Relaxed structures: AlN/Al0.625Ga0.375N on AlN(0001)

Each layer is strained to the substrate's lattice, and an alloy is one quasirandom cell.

A superlattice of the two layers (Al38Ga10N48), relaxed in r2SCAN:
96
Lattice="6.204 0 0 -3.102 5.3728 0 0 0 30.1566" pbc="T T T"
N 0 1.786 0.609
N 3.102 1.786 0.609
N -1.551 4.477 0.676
N 1.551 4.477 0.676
Al 1.551 0.901 1.228
Al 4.653 0.901 1.228
Al 0 3.572 1.234
Al 3.102 3.572 1.234
N 1.551 0.898 3.12
N 4.653 0.898 3.12
N 0 3.576 3.123
N 3.102 3.576 3.123
Al 0 1.789 3.719
Al 3.102 1.789 3.719
Al -1.551 4.476 3.71
Al 1.551 4.476 3.71
N 0 1.789 5.607
N 3.102 1.789 5.607
N -1.551 4.477 5.602
N 1.551 4.477 5.602
Al 1.551 0.893 6.199
Al 4.653 0.893 6.199
Al 0 3.581 6.196
Al 3.102 3.581 6.196
N 1.551 0.894 8.088
N 4.653 0.894 8.088
N 0 3.582 8.086
N 3.102 3.582 8.086
Al 0 1.79 8.678
Al 3.102 1.79 8.678
Al -1.551 4.476 8.681
Al 1.551 4.476 8.681
N 0 1.791 10.567
N 3.102 1.791 10.567
N -1.551 4.476 10.572
N 1.551 4.476 10.572
Al 1.551 0.896 11.159
Al 4.653 0.896 11.159
Al 0 3.58 11.167
Al 3.102 3.58 11.167
N 1.551 0.898 13.047
N 4.653 0.898 13.047
N 0 3.58 13.059
N 3.102 3.58 13.059
Al 0 1.786 13.649
Al 3.102 1.786 13.649
Al -1.551 4.482 13.642
Al 1.551 4.482 13.642
N 0 1.75 15.544
N 3.102 1.75 15.544
N -1.551 4.522 15.529
N 1.551 4.522 15.529
Al 1.551 0.901 16.171
Al 4.653 0.901 16.171
Ga 0 3.582 16.166
Ga 3.102 3.582 16.166
N 1.551 0.935 18.079
N 4.653 0.935 18.079
N 0 3.548 18.11
N 3.102 3.548 18.11
Al 0 1.787 18.708
Al 3.102 1.787 18.708
Ga -1.551 4.485 18.739
Ga 1.551 4.485 18.739
N 0 1.831 20.602
N 3.102 1.831 20.602
N -1.551 4.441 20.697
N 1.551 4.441 20.697
Ga 1.551 0.907 21.276
Ga 4.653 0.907 21.276
Al 0 3.574 21.282
Al 3.102 3.574 21.282
N 1.551 0.902 23.228
N 4.653 0.902 23.228
N 0 3.574 23.185
N 3.102 3.574 23.185
Al 0 1.792 23.807
Al 3.102 1.792 23.807
Al -1.551 4.475 23.781
Al 1.551 4.475 23.781
N 0 1.752 25.697
N 3.102 1.752 25.697
N -1.551 4.518 25.672
N 1.551 4.518 25.672
Al 1.551 0.9 26.316
Al 4.653 0.9 26.316
Ga 0 3.581 26.317
Ga 3.102 3.581 26.317
N 1.551 0.936 28.222
N 4.653 0.936 28.222
N 0 3.544 28.262
N 3.102 3.544 28.262
Al 0 1.781 28.861
Al 3.102 1.781 28.861
Ga -1.551 4.487 28.88
Ga 1.551 4.487 28.88
